Relaxed structures: P63/mmc Nb2AlC(0001) on P4/mmm NbRu(101)

10 cells of Nb2AlC(0001) on 6 of NbRu(101), with [1-100] along [1-1-1]; the film is strained by +3.5% and −3.3% in the plane and +0.1% along its normal. The learned potential PET-MAD placed the film on the substrate, for up to three pairs of terminations. DFT then relaxed up to 6 Å on each side of the interface, with the rest of the substrate held and the rest of the film rigid, and the same atoms of each slab alone.

The interface (20 Al, 20 C, 76 Nb and 36 Ru atoms), relaxed in r2SCAN+rVV10:
152
Lattice="3.0387 4.559 0 -12.1546 9.118 0 0 0 40.32" pbc="T T F"
Nb -3.038 3.106 7.441
Nb 0.001 3.106 7.441
Nb -9.115 7.665 7.441
Nb -6.076 7.665 7.441
Nb -3.038 7.665 7.441
Nb -9.115 12.224 7.441
Ru -4.551 5.391 7.674
Ru -1.513 5.391 7.674
Ru 1.526 5.391 7.674
Ru -10.629 9.95 7.674
Ru -7.59 9.95 7.674
Ru -4.551 9.95 7.674
Nb 0.002 0.823 9.745
Ru -1.52 3.11 9.658
Ru 1.518 3.11 9.658
Nb -6.075 5.382 9.745
Nb -3.036 5.382 9.745
Nb 0.002 5.382 9.745
Ru -7.598 7.669 9.658
Ru -4.559 7.669 9.658
Ru -1.52 7.669 9.658
Nb -9.114 9.941 9.745
Nb -6.075 9.941 9.745
Ru -7.598 12.228 9.658
Nb -3.039 3.042 11.99
Nb 0 3.042 11.99
Ru -4.558 5.322 11.99
Ru -1.519 5.322 11.99
Ru 1.519 5.322 11.99
Nb -9.116 7.601 11.99
Nb -6.077 7.601 11.99
Nb -3.039 7.601 11.99
Ru -10.635 9.881 11.99
Ru -7.597 9.881 11.99
Ru -4.558 9.881 11.99
Nb -9.116 12.16 11.99
Ru 1.462 2.932 14.082
Ru -1.506 3.059 14.068
Nb -6.167 4.997 14.213
Nb -3.012 5.181 14.238
Ru -1.498 7.429 14.229
Nb -9.316 9.379 14.205
Nb -6.261 9.382 14.162
Nb 0.097 0.568 14.351
Nb 0.218 5.263 14.393
Ru -7.692 7.043 14.425
Ru -4.575 7.256 14.363
Ru -7.707 11.614 14.375
Ru -1.579 5.006 16.335
Nb -0.267 2.4 16.447
Ru -4.577 5.07 16.353
Nb -9.485 11.404 16.377
Ru -7.753 9.221 16.536
Ru -4.609 9.368 16.516
Nb -6.253 11.49 16.52
Nb -2.939 2.645 16.595
Ru 1.405 4.6 16.62
Nb -6.112 7.143 16.567
Nb -2.841 7.292 16.656
Ru -10.824 9.028 16.658
Nb -3.276 4.252 18.668
Nb -0.294 4.496 18.667
Ru -4.561 7.07 18.745
Ru -7.733 11.363 18.723
Ru 1.364 2.323 18.769
Nb 2.879 4.554 18.797
Nb -6.042 4.934 18.787
Ru -7.741 7.012 18.769
Nb -9.348 9.19 18.776
Nb -6.146 9.178 18.814
Ru -1.838 6.671 18.913
Ru -1.75 2.06 18.97
Nb -1.064 3.349 21.247
Nb -3.474 5.274 21.202
Nb -0.688 6.557 21.188
Nb -5.894 7.054 21.179
Nb -3.146 8.338 21.236
Nb -5.539 10.3 21.247
Nb -10.763 10.609 21.221
Nb -8.012 12.123 21.182
Nb 1.646 4.71 21.285
Nb -8.224 8.889 21.258
C -2.024 1.855 22.509
C 0.702 3.184 22.488
C -4.431 3.7 22.45
C -1.718 5.046 22.453
C -6.851 5.511 22.473
C -4.157 6.875 22.482
C -9.3 7.378 22.453
C -6.528 8.734 22.507
C -11.758 9.154 22.518
C -8.994 10.55 22.451
Nb -0.278 1.703 23.742
Nb -2.713 3.542 23.721
Nb 0.02 4.891 23.738
Nb -5.132 5.362 23.712
Nb -2.386 6.726 23.703
Nb -7.547 7.204 23.724
Nb -4.819 8.56 23.723
Nb -9.984 9.02 23.728
Nb -7.256 10.408 23.719
Nb -9.692 12.19 23.732
Al -0.924 3.389 25.962
Al 1.811 4.756 25.962
Al -3.355 5.212 25.962
Al -0.62 6.58 25.962
Al -5.786 7.036 25.962
Al -3.051 8.404 25.962
Al -8.217 8.86 25.962
Al -5.482 10.227 25.962
Al -10.648 10.683 25.962
Al -7.913 12.051 25.962
Nb -0.229 1.715 28.196
Nb -2.66 3.538 28.196
Nb 0.075 4.906 28.196
Nb -5.091 5.362 28.196
Nb -2.356 6.73 28.196
Nb -7.521 7.186 28.196
Nb -4.787 8.553 28.196
Nb -9.952 9.009 28.196
Nb -7.218 10.377 28.196
Nb -9.649 12.2 28.196
C -1.963 1.868 29.447
C 0.772 3.235 29.447
C -4.394 3.691 29.447
C -1.659 5.059 29.447
C -6.825 5.515 29.447
C -4.09 6.883 29.447
C -9.256 7.338 29.447
C -6.521 8.706 29.447
C -11.687 9.162 29.447
C -8.952 10.53 29.447
Nb -0.967 3.391 30.683
Nb 1.768 4.758 30.683
Nb -3.398 5.214 30.683
Nb -0.663 6.582 30.683
Nb -5.829 7.038 30.683
Nb -3.094 8.406 30.683
Nb -8.26 8.862 30.683
Nb -5.525 10.229 30.683
Nb -10.691 10.685 30.683
Nb -7.956 12.053 30.683
Al -0.293 1.714 32.9
Al -2.724 3.538 32.9
Al 0.011 4.906 32.9
Al -5.155 5.362 32.9
Al -2.42 6.729 32.9
Al -7.586 7.185 32.9
Al -4.851 8.553 32.9
Al -10.017 9.009 32.9
Al -7.282 10.377 32.9
Al -9.713 12.2 32.9

The strained slab of P63/mmc Nb2AlC(0001) alone (20 Al, 20 C and 40 Nb atoms), relaxed in r2SCAN+rVV10:
80
Lattice="3.0387 4.559 0 -12.1546 9.118 0 0 0 25.6" pbc="T T F"
Nb -1.014 3.407 6.967
Nb 1.721 4.774 6.967
Nb -3.445 5.23 6.967
Nb -0.71 6.598 6.967
Nb -5.876 7.054 6.968
Nb -3.141 8.422 6.967
Nb -8.307 8.878 6.967
Nb -5.572 10.245 6.968
Nb -10.738 10.701 6.967
Nb -8.003 12.069 6.967
C -2.004 1.885 8.146
C 0.731 3.253 8.146
C -4.435 3.709 8.146
C -1.7 5.076 8.146
C -6.866 5.532 8.146
C -4.131 6.9 8.146
C -9.297 7.356 8.146
C -6.562 8.723 8.146
C -11.727 9.179 8.146
C -8.993 10.547 8.146
Nb -0.262 1.729 9.413
Nb -2.693 3.553 9.413
Nb 0.041 4.921 9.413
Nb -5.124 5.377 9.413
Nb -2.389 6.744 9.414
Nb -7.555 7.2 9.413
Nb -4.82 8.568 9.413
Nb -9.986 9.024 9.413
Nb -7.251 10.391 9.413
Nb -9.682 12.215 9.413
Al -0.921 3.403 11.662
Al 1.814 4.771 11.662
Al -3.352 5.227 11.662
Al -0.617 6.595 11.662
Al -5.783 7.051 11.662
Al -3.048 8.418 11.662
Al -8.214 8.874 11.662
Al -5.479 10.242 11.662
Al -10.645 10.698 11.662
Al -7.91 12.065 11.662
Nb -0.226 1.729 13.896
Nb -2.657 3.553 13.896
Nb 0.078 4.921 13.896
Nb -5.088 5.377 13.896
Nb -2.353 6.744 13.896
Nb -7.518 7.2 13.896
Nb -4.784 8.568 13.896
Nb -9.949 9.024 13.896
Nb -7.215 10.392 13.896
Nb -9.646 12.215 13.896
C -1.96 1.882 15.147
C 0.775 3.25 15.147
C -4.391 3.706 15.147
C -1.656 5.074 15.147
C -6.822 5.53 15.147
C -4.087 6.897 15.147
C -9.253 7.353 15.147
C -6.518 8.721 15.147
C -11.684 9.177 15.147
C -8.949 10.544 15.147
Nb -0.964 3.405 16.383
Nb 1.771 4.773 16.383
Nb -3.395 5.229 16.383
Nb -0.66 6.597 16.383
Nb -5.826 7.053 16.383
Nb -3.091 8.42 16.383
Nb -8.257 8.876 16.383
Nb -5.522 10.244 16.383
Nb -10.688 10.7 16.383
Nb -7.953 12.068 16.383
Al -0.29 1.729 18.6
Al -2.721 3.553 18.6
Al 0.014 4.92 18.6
Al -5.152 5.376 18.6
Al -2.417 6.744 18.6
Al -7.583 7.2 18.6
Al -4.848 8.568 18.6
Al -10.014 9.023 18.6
Al -7.279 10.391 18.6
Al -9.71 12.215 18.6

The interface (20 Al, 20 C, 76 Nb and 36 Ru atoms), relaxed in r2SCAN+rVV10:
152
Lattice="3.0387 4.559 0 -12.1546 9.118 0 0 0 38.4" pbc="T T F"
Nb -3.038 3.106 6.633
Nb 0.001 3.106 6.633
Nb -9.115 7.665 6.633
Nb -6.076 7.665 6.633
Nb -3.038 7.665 6.633
Nb -9.115 12.224 6.633
Ru -4.551 5.391 6.866
Ru -1.513 5.391 6.866
Ru 1.526 5.391 6.866
Ru -10.629 9.95 6.866
Ru -7.59 9.95 6.866
Ru -4.551 9.95 6.866
Ru -1.52 3.11 8.849
Ru 1.518 3.11 8.849
Ru -7.598 7.669 8.849
Ru -4.559 7.669 8.849
Ru -1.52 7.669 8.849
Ru -7.598 12.228 8.849
Nb 0.002 0.823 8.937
Nb -6.075 5.382 8.937
Nb -3.036 5.382 8.937
Nb 0.002 5.382 8.937
Nb -9.114 9.941 8.937
Nb -6.075 9.941 8.937
Nb -3.039 3.042 11.181
Nb 0 3.042 11.181
Ru -4.558 5.322 11.181
Ru -1.519 5.322 11.181
Ru 1.519 5.322 11.181
Nb -9.116 7.601 11.181
Nb -6.077 7.601 11.181
Nb -3.039 7.601 11.181
Ru -10.635 9.881 11.181
Ru -7.597 9.881 11.181
Ru -4.558 9.881 11.181
Nb -9.116 12.16 11.181
Nb -0.179 0.185 13.332
Ru -1.563 7.448 13.281
Ru -4.526 7.561 13.285
Nb -9.243 9.379 13.342
Nb -0.199 4.772 13.407
Nb -6.122 9.596 13.4
Ru -7.586 7.243 13.516
Ru 1.42 2.417 13.624
Ru -1.641 2.473 13.553
Nb -2.916 5.072 13.562
Nb -5.843 5.195 13.563
Ru -7.679 11.645 13.602
Ru -4.582 9.534 15.52
Nb -0.385 6.806 15.577
Nb -3.206 6.883 15.648
Nb -0.223 2.336 15.652
Nb -9.118 7.116 15.731
Ru -7.663 9.38 15.676
Nb -9.214 11.545 15.718
Ru 1.372 4.604 15.786
Nb -5.859 7.167 15.799
Ru -10.755 9.256 15.762
Ru -1.697 4.428 15.936
Ru -4.672 4.579 15.881
Ru 1.368 2.331 17.833
Ru -7.697 6.973 17.759
Nb -3.476 8.839 17.829
Ru -1.676 2.24 17.915
Nb -6.139 9.3 17.904
Nb -0.079 0.107 18.025
Nb -0.077 4.533 18.016
Ru -1.642 6.642 17.983
Nb -9.053 9.218 18.016
Ru -7.741 11.613 17.964
Nb -3.328 4.488 18.099
Ru -4.858 6.607 18.124
Al -0.305 2.161 20.094
Al -3.089 2.401 20.114
Al -2.968 6.854 20.117
Al -9.781 11.543 20.106
Al -8.031 6.84 20.189
Al -1.539 4.632 20.326
Al -5.532 5.235 20.254
Al -5.323 8.145 20.263
Al -10.536 8.534 20.274
Al -7.564 10.038 20.259
Nb 1.293 4.408 22.329
Nb -3.761 4.876 22.378
Nb -8.698 8.539 22.436
Nb -11.134 10.347 22.433
Nb -1.435 3.021 22.507
Nb -1.14 6.247 22.517
Nb -6.262 6.735 22.496
Nb -3.511 8.133 22.471
Nb -5.947 9.896 22.468
Nb -8.377 11.702 22.476
C -9.115 13.387 23.637
C 0.353 2.917 23.663
C -2.094 4.719 23.741
C 0.638 6.056 23.692
C -4.492 6.559 23.675
C -1.772 7.951 23.699
C -6.95 8.396 23.714
C -4.205 9.767 23.724
C -9.392 10.194 23.691
C -6.637 11.573 23.705
Nb -0.644 1.371 24.919
Nb -0.33 4.566 24.94
Nb -5.486 5.047 24.941
Nb -10.386 8.686 24.933
Nb -10.075 11.878 24.923
Nb -3.082 3.206 24.963
Nb -2.778 6.407 24.965
Nb -7.942 6.873 24.962
Nb -5.193 8.236 24.961
Nb -7.642 10.056 24.953
Al -1.3 3.059 27.178
Al 1.435 4.427 27.178
Al -3.731 4.883 27.178
Al -0.996 6.251 27.178
Al -6.161 6.707 27.178
Al -3.427 8.074 27.178
Al -8.592 8.53 27.178
Al -5.858 9.898 27.178
Al -11.023 10.354 27.178
Al -8.289 11.722 27.178
Nb -0.616 1.386 29.417
Nb -3.047 3.209 29.417
Nb -0.312 4.577 29.417
Nb -5.478 5.033 29.417
Nb -2.743 6.401 29.417
Nb -7.909 6.856 29.417
Nb -5.174 8.224 29.417
Nb -10.339 8.68 29.417
Nb -7.605 10.048 29.417
Nb -10.036 11.871 29.417
C 0.375 2.904 30.666
C -2.056 4.727 30.666
C 0.679 6.095 30.666
C -4.487 6.551 30.666
C -1.752 7.918 30.666
C -6.918 8.374 30.666
C -4.183 9.742 30.666
C -9.349 10.198 30.666
C -6.614 11.566 30.666
C -9.045 13.389 30.666
Nb -1.364 3.054 31.841
Nb 1.371 4.422 31.841
Nb -3.795 4.878 31.841
Nb -1.06 6.246 31.841
Nb -6.226 6.702 31.841
Nb -3.491 8.069 31.841
Nb -8.657 8.525 31.841
Nb -5.922 9.893 31.841
Nb -11.088 10.349 31.841
Nb -8.353 11.717 31.841

The strained slab of P63/mmc Nb2AlC(0001) alone (20 Al, 20 C and 40 Nb atoms), relaxed in r2SCAN+rVV10:
80
Lattice="3.0387 4.559 0 -12.1546 9.118 0 0 0 25.6" pbc="T T F"
Al -0.743 1.349 7.004
Al -3.174 3.172 7.005
Al -0.439 4.542 7.005
Al -5.605 4.996 7.005
Al -2.87 6.365 7.004
Al -8.035 6.819 7.005
Al -5.301 8.189 7.005
Al -10.467 8.644 7.005
Al -7.73 10.012 7.004
Al -10.163 11.835 7.005
Nb -1.418 3.022 9.212
Nb 1.317 4.389 9.212
Nb -3.849 4.845 9.212
Nb -1.114 6.213 9.212
Nb -6.28 6.669 9.212
Nb -3.545 8.036 9.212
Nb -8.71 8.493 9.211
Nb -5.976 9.86 9.213
Nb -11.142 10.316 9.212
Nb -8.407 11.684 9.212
C 0.328 2.869 10.464
C -2.103 4.693 10.464
C 0.632 6.06 10.464
C -4.534 6.516 10.465
C -1.799 7.884 10.465
C -6.965 8.34 10.465
C -4.23 9.708 10.465
C -9.396 10.164 10.464
C -6.661 11.531 10.464
C -9.092 13.355 10.464
Nb -0.666 1.349 11.713
Nb -3.097 3.172 11.713
Nb -0.363 4.54 11.713
Nb -5.528 4.996 11.713
Nb -2.794 6.364 11.713
Nb -7.959 6.82 11.713
Nb -5.224 8.187 11.713
Nb -10.39 8.643 11.713
Nb -7.655 10.011 11.713
Nb -10.086 11.835 11.713
Al -1.335 3.02 13.938
Al 1.399 4.388 13.938
Al -3.766 4.844 13.938
Al -1.032 6.212 13.938
Al -6.197 6.668 13.938
Al -3.462 8.035 13.938
Al -8.628 8.491 13.938
Al -5.893 9.859 13.938
Al -11.059 10.315 13.938
Al -8.324 11.682 13.938
Nb -0.651 1.347 16.177
Nb -3.083 3.17 16.177
Nb -0.348 4.538 16.177
Nb -5.513 4.994 16.177
Nb -2.779 6.361 16.177
Nb -7.944 6.817 16.177
Nb -5.21 8.185 16.177
Nb -10.375 8.641 16.177
Nb -7.64 10.009 16.177
Nb -10.071 11.832 16.177
C 0.339 2.864 17.426
C -2.092 4.688 17.426
C 0.643 6.056 17.426
C -4.523 6.512 17.426
C -1.788 7.879 17.426
C -6.954 8.335 17.426
C -4.219 9.703 17.426
C -9.385 10.159 17.426
C -6.65 11.527 17.426
C -9.081 13.35 17.426
Nb -1.4 3.015 18.6
Nb 1.335 4.383 18.6
Nb -3.831 4.839 18.6
Nb -1.096 6.207 18.6
Nb -6.262 6.663 18.6
Nb -3.527 8.03 18.6
Nb -8.693 8.486 18.6
Nb -5.958 9.854 18.6
Nb -11.124 10.31 18.6
Nb -8.389 11.677 18.6
